Relaxed structures from a DFT study of C on Al's site next to interstitial H in Al2O3 (R-3c)

They can include metastable forms, forms that only their symmetry keeps from distorting, and reference structures, such as a clean host or a free molecule. Many lattices were held, and may come from another functional. Learned potentials proposed many of the starting structures, and made any amorphous part.

A supercell with the defect (31 Al, 1 C, 1 H and 48 O atoms), relaxed in r2SCAN:
81
Lattice="4.7596 8.2438 0 9.5191 0 0 4.7596 -2.7479 -8.6642" pbc="T T T"
Al 9.507 -0.026 -8.425
Al 14.263 0.023 -8.425
Al 16.687 4.124 -8.425
C 11.899 4.121 -7.785
O 5.685 -1.383 -7.577
O 10.429 -1.398 -7.574
O 7.854 -0.184 -7.575
O 12.614 -0.089 -7.574
O 10.253 1.494 -7.577
O 14.951 1.536 -7.576
O 8.131 2.771 -7.576
O 14.999 4.011 -7.577
O 17.414 5.609 -7.574
O 12.669 2.947 -7.446
O 10.495 4.041 -7.445
O 12.531 5.38 -7.446
Al 7.139 1.374 -6.753
Al 11.866 1.366 -6.687
Al 9.53 5.528 -6.687
Al 14.302 5.471 -6.687
Al 11.9 -1.375 -6.254
Al 7.109 -1.358 -6.212
Al 9.521 2.711 -6.212
Al 14.31 2.767 -6.212
O 4.034 -1.479 -5.421
O 8.777 -1.504 -5.434
O 6.39 0.137 -5.43
O 11.163 0.108 -5.422
O 8.586 1.342 -5.43
O 13.35 1.395 -5.434
O 6.445 2.64 -5.43
O 11.156 2.625 -5.362
O 8.814 4.229 -5.435
O 13.566 4.225 -5.363
O 10.978 5.513 -5.362
O 15.743 5.49 -5.422
Al 4.742 0.012 -4.568
Al 9.518 -0.022 -4.568
Al 7.16 4.131 -4.569
Al 11.899 4.122 -4.523
Al 7.14 1.373 -4.091
Al 11.88 1.364 -4.053
Al 9.521 5.517 -4.054
Al 14.297 5.484 -4.054
O 3.314 0.003 -3.284
O 8.055 -0.005 -3.254
O 5.489 1.27 -3.253
O 10.205 1.292 -3.29
O 7.875 2.856 -3.254
O 5.677 4.069 -3.291
O 7.865 5.372 -3.284
O 10.295 7.004 -3.29
O 14.999 6.99 -3.284
O 12.614 2.851 -3.219
O 10.44 4.138 -3.219
O 12.643 5.377 -3.218
Al 4.757 2.738 -2.4
Al 9.513 2.755 -2.4
Al 11.909 6.872 -2.4
Al 7.14 6.869 -2.305
Al 4.773 -0.007 -1.948
Al 9.519 0.014 -1.948
Al 7.128 4.113 -1.949
Al 11.9 4.121 -1.898
O 1.626 -0.005 -1.241
O 6.331 5.53 -1.242
O 8.704 6.838 -1.241
O 6.436 -0.115 -1.083
O 4.021 1.448 -1.052
O 8.78 1.507 -1.083
O 6.205 2.727 -1.083
O 10.956 2.772 -1.06
O 4.021 3.978 -1.061
O 8.765 4.036 -1.052
O 11.203 5.613 -1.061
O 13.395 6.879 -1.051
Al 2.322 1.323 -0.301
Al 4.833 5.471 -0.301
Al 9.505 5.571 -0.301
Al 7.14 1.374 -0.247
H 7.139 6.871 -0.161

A supercell with the defect (31 Al, 1 C, 1 H and 48 O atoms), relaxed in HSE06:
81
Lattice="4.7596 8.2438 0 9.5191 0 0 4.7596 -2.7479 -8.6642" pbc="T T T"
Al 9.507 -0.027 -8.424
Al 14.263 0.024 -8.424
Al 16.689 4.124 -8.424
C 11.899 4.122 -7.781
O 5.686 -1.383 -7.578
O 10.428 -1.399 -7.575
O 7.853 -0.185 -7.576
O 12.613 -0.088 -7.574
O 10.253 1.494 -7.578
O 14.951 1.537 -7.576
O 8.132 2.77 -7.577
O 14.999 4.01 -7.578
O 17.416 5.609 -7.574
O 12.663 2.957 -7.442
O 10.507 4.042 -7.442
O 12.526 5.369 -7.443
Al 7.139 1.374 -6.754
Al 11.866 1.368 -6.687
Al 9.532 5.527 -6.688
Al 14.3 5.47 -6.688
Al 11.9 -1.375 -6.254
Al 7.108 -1.358 -6.211
Al 9.522 2.711 -6.211
Al 14.31 2.768 -6.211
O 4.034 -1.479 -5.423
O 8.776 -1.505 -5.436
O 6.39 0.138 -5.431
O 11.163 0.109 -5.423
O 8.586 1.342 -5.43
O 13.349 1.397 -5.436
O 6.446 2.64 -5.431
O 11.155 2.624 -5.36
O 8.815 4.229 -5.437
O 13.567 4.225 -5.361
O 10.977 5.515 -5.36
O 15.743 5.49 -5.423
Al 4.741 0.013 -4.57
Al 9.518 -0.023 -4.57
Al 7.161 4.132 -4.571
Al 11.899 4.122 -4.525
Al 7.14 1.373 -4.09
Al 11.879 1.364 -4.052
Al 9.521 5.518 -4.052
Al 14.297 5.483 -4.052
O 3.314 0.004 -3.285
O 8.055 -0.005 -3.254
O 5.489 1.27 -3.253
O 10.204 1.292 -3.29
O 7.875 2.857 -3.254
O 5.677 4.068 -3.291
O 7.866 5.372 -3.285
O 10.295 7.005 -3.29
O 14.998 6.99 -3.285
O 12.613 2.851 -3.218
O 10.44 4.139 -3.219
O 12.643 5.376 -3.218
Al 4.757 2.738 -2.401
Al 9.513 2.755 -2.401
Al 11.909 6.872 -2.401
Al 7.14 6.869 -2.305
Al 4.774 -0.007 -1.948
Al 9.519 0.015 -1.948
Al 7.127 4.113 -1.948
Al 11.9 4.121 -1.897
O 1.626 -0.005 -1.243
O 6.331 5.53 -1.243
O 8.704 6.838 -1.243
O 6.437 -0.115 -1.083
O 4.02 1.447 -1.052
O 8.78 1.508 -1.083
O 6.204 2.726 -1.083
O 10.955 2.773 -1.061
O 4.022 3.976 -1.062
O 8.764 4.038 -1.052
O 11.204 5.614 -1.062
O 13.396 6.879 -1.051
Al 2.32 1.323 -0.304
Al 4.834 5.468 -0.305
Al 9.506 5.573 -0.304
Al 7.14 1.374 -0.249
H 7.138 6.871 -0.159

A supercell with the defect (31 Al, 1 C, 1 H and 48 O atoms), relaxed in PBEsol:
81
Lattice="4.7596 8.2438 0 9.5191 0 0 4.7596 -2.7479 -8.6642" pbc="T T T"
Al 9.509 -0.022 -8.422
Al 14.266 0.019 -8.423
Al 16.684 4.123 -8.422
C 11.899 4.121 -7.79
O 5.686 -1.384 -7.576
O 10.43 -1.397 -7.574
O 7.853 -0.188 -7.575
O 12.614 -0.09 -7.573
O 10.253 1.495 -7.576
O 14.948 1.538 -7.576
O 8.134 2.772 -7.576
O 14.998 4.011 -7.576
O 17.413 5.61 -7.574
O 12.671 2.953 -7.451
O 10.498 4.036 -7.45
O 12.525 5.379 -7.452
Al 7.139 1.374 -6.759
Al 11.87 1.368 -6.69
Al 9.53 5.523 -6.691
Al 14.298 5.473 -6.691
Al 11.9 -1.375 -6.251
Al 7.107 -1.358 -6.209
Al 9.523 2.71 -6.209
Al 14.31 2.769 -6.209
O 4.035 -1.481 -5.421
O 8.777 -1.506 -5.434
O 6.389 0.14 -5.433
O 11.164 0.11 -5.421
O 8.584 1.34 -5.431
O 13.348 1.396 -5.434
O 6.448 2.639 -5.432
O 11.159 2.625 -5.362
O 8.815 4.229 -5.435
O 13.564 4.227 -5.364
O 10.976 5.511 -5.362
O 15.741 5.49 -5.42
Al 4.742 0.012 -4.572
Al 9.518 -0.022 -4.571
Al 7.16 4.131 -4.572
Al 11.899 4.121 -4.524
Al 7.14 1.373 -4.09
Al 11.88 1.363 -4.05
Al 9.52 5.517 -4.05
Al 14.298 5.484 -4.05
O 3.315 0 -3.284
O 8.055 -0.006 -3.255
O 5.488 1.269 -3.254
O 10.202 1.292 -3.291
O 7.875 2.858 -3.254
O 5.678 4.066 -3.292
O 7.862 5.373 -3.284
O 10.297 7.007 -3.292
O 15.001 6.993 -3.283
O 12.612 2.852 -3.217
O 10.441 4.139 -3.217
O 12.643 5.375 -3.216
Al 4.756 2.738 -2.399
Al 9.514 2.756 -2.399
Al 11.909 6.87 -2.399
Al 7.14 6.869 -2.312
Al 4.774 -0.007 -1.947
Al 9.519 0.015 -1.947
Al 7.128 4.112 -1.947
Al 11.9 4.121 -1.893
O 1.629 -0.009 -1.24
O 6.333 5.535 -1.241
O 8.699 6.837 -1.241
O 6.436 -0.116 -1.082
O 4.024 1.45 -1.052
O 8.781 1.507 -1.083
O 6.205 2.728 -1.082
O 10.957 2.77 -1.057
O 4.024 3.979 -1.058
O 8.765 4.033 -1.052
O 11.201 5.614 -1.058
O 13.393 6.881 -1.051
Al 2.327 1.317 -0.297
Al 4.835 5.477 -0.298
Al 9.499 5.57 -0.298
Al 7.14 1.374 -0.248
H 7.139 6.87 -0.184

A supercell with the defect (31 Al, 1 C, 1 H and 48 O atoms), relaxed in RPBE:
81
Lattice="4.7596 8.2438 0 9.5191 0 0 4.7596 -2.7479 -8.6642" pbc="T T T"
Al 9.509 -0.022 -8.422
Al 14.266 0.02 -8.422
Al 16.684 4.123 -8.422
C 11.899 4.12 -7.798
O 5.682 -1.384 -7.577
O 10.425 -1.397 -7.574
O 7.855 -0.182 -7.575
O 12.616 -0.086 -7.573
O 10.256 1.491 -7.576
O 14.953 1.534 -7.576
O 8.129 2.77 -7.576
O 15 4.014 -7.576
O 17.416 5.606 -7.573
O 12.673 2.945 -7.46
O 10.492 4.039 -7.46
O 12.531 5.383 -7.461
Al 7.139 1.374 -6.76
Al 11.87 1.367 -6.69
Al 9.53 5.523 -6.691
Al 14.299 5.473 -6.691
Al 11.9 -1.375 -6.251
Al 7.106 -1.356 -6.209
Al 9.521 2.708 -6.209
Al 14.313 2.768 -6.209
O 4.033 -1.478 -5.421
O 8.774 -1.503 -5.434
O 6.386 0.137 -5.432
O 11.162 0.106 -5.421
O 8.588 1.338 -5.431
O 13.352 1.397 -5.434
O 6.447 2.643 -5.432
O 11.156 2.629 -5.364
O 8.814 4.226 -5.435
O 13.562 4.223 -5.365
O 10.981 5.511 -5.363
O 15.746 5.49 -5.421
Al 4.741 0.012 -4.57
Al 9.518 -0.023 -4.57
Al 7.16 4.131 -4.571
Al 11.899 4.121 -4.524
Al 7.14 1.373 -4.089
Al 14.298 5.484 -4.05
Al 11.88 1.363 -4.05
Al 9.52 5.518 -4.05
O 3.311 0 -3.284
O 8.052 -0.006 -3.254
O 5.49 1.273 -3.253
O 10.204 1.296 -3.291
O 7.877 2.855 -3.254
O 5.673 4.066 -3.292
O 7.864 5.377 -3.284
O 10.299 7.003 -3.291
O 15.004 6.989 -3.283
O 12.614 2.848 -3.216
O 10.437 4.14 -3.217
O 12.646 5.378 -3.216
Al 4.756 2.738 -2.398
Al 9.514 2.756 -2.398
Al 11.91 6.87 -2.398
Al 7.14 6.869 -2.308
Al 4.774 -0.006 -1.945
Al 9.518 0.015 -1.946
Al 7.128 4.112 -1.946
Al 11.9 4.121 -1.892
O 1.626 -0.007 -1.238
O 6.332 5.531 -1.238
O 8.703 6.838 -1.238
O 6.434 -0.112 -1.082
O 8.779 1.504 -1.082
O 6.209 2.728 -1.082
O 10.961 2.77 -1.057
O 4.021 3.982 -1.057
O 11.2 5.61 -1.057
O 4.022 1.445 -1.05
O 8.762 4.037 -1.05
O 13.398 6.881 -1.049
Al 2.327 1.316 -0.296
Al 4.836 5.478 -0.296
Al 9.499 5.57 -0.297
Al 7.14 1.374 -0.247
H 7.139 6.871 -0.179
